Relaxed structures: TiN(001) on Hf-ended SrHfO3(010) (orthorhombic perovskite structure)

The metal film is strained to fit the substrate, and the learned potential PET-MAD placed it. DFT then relaxed the substrate's upper half and the film's two nearest planes, with the rest of the film rigid.

The substrate's slab alone (4 Hf, 12 O and 4 Sr atoms), relaxed in r2SCAN+rVV10:
20
Lattice="5.7537 0 0 0 5.781 0 0 0 25.8386" pbc="T T F"
O 3.259 0.15 5.5
O 5.371 3.041 5.5
Sr 2.976 2.668 5.641
Sr 5.654 5.559 5.641
O 1.212 1.206 7.228
O 1.665 4.096 7.228
Hf 0.007 2.865 7.483
Hf 2.87 5.756 7.483
O 4.128 1.633 7.822
O 4.503 4.524 7.822
O 0.376 2.88 9.566
O 2.5 5.756 9.566
Sr 5.707 0.062 9.707
Sr 2.923 2.959 9.703
O 4.338 4.375 11.288
O 4.302 1.48 11.367
Hf 2.821 0.023 11.5
Hf 0.059 2.917 11.499
O 1.419 1.443 11.747
O 1.466 4.332 11.809

The substrate's slab alone (4 Hf, 12 O and 4 Sr atoms), relaxed in r2SCAN+rVV10:
20
Lattice="5.7537 0 0 0 5.781 0 0 0 25.8386" pbc="T T F"
O 3.259 0.15 5.5
O 5.371 3.041 5.5
Sr 2.976 2.668 5.641
Sr 5.654 5.559 5.641
O 1.212 1.206 7.228
O 1.665 4.096 7.228
Hf 0.007 2.865 7.483
Hf 2.87 5.756 7.483
O 4.128 1.633 7.822
O 4.503 4.524 7.822
O 0.385 2.862 9.561
O 2.49 5.752 9.561
Sr 5.694 0.103 9.686
Sr 2.934 2.993 9.685
O 4.266 1.512 11.303
O 4.357 4.402 11.305
Hf 2.814 0.033 11.493
Hf 0.057 2.924 11.492
O 1.364 1.398 11.789
O 1.505 4.29 11.788

The strained film alone (16 N and 16 Ti atoms), relaxed in r2SCAN+rVV10:
32
Lattice="5.7537 0 0 0 5.781 0 0 0 25.8386" pbc="T T F"
N 1.725 2.443 13.65
N 4.601 2.443 13.65
N 1.725 5.334 13.65
N 4.601 5.334 13.65
Ti 0.286 0.998 13.832
Ti 3.163 0.998 13.832
Ti 0.286 3.889 13.832
Ti 3.163 3.889 13.832
N 0.286 0.999 15.867
N 3.163 0.999 15.867
Ti 1.725 2.444 15.858
Ti 4.601 2.444 15.858
N 0.286 3.889 15.867
N 3.163 3.889 15.867
Ti 1.725 5.335 15.858
Ti 4.601 5.335 15.858
Ti 0.286 0.998 18.026
Ti 3.163 0.998 18.026
N 1.724 2.444 18.026
N 4.601 2.444 18.026
Ti 0.286 3.889 18.026
Ti 3.163 3.889 18.026
N 1.724 5.334 18.026
N 4.601 5.334 18.026
N 0.286 0.998 20.139
N 3.163 0.998 20.139
Ti 1.724 2.444 20.139
Ti 4.601 2.444 20.139
N 0.286 3.889 20.139
N 3.163 3.889 20.139
Ti 1.724 5.334 20.139
Ti 4.601 5.334 20.139
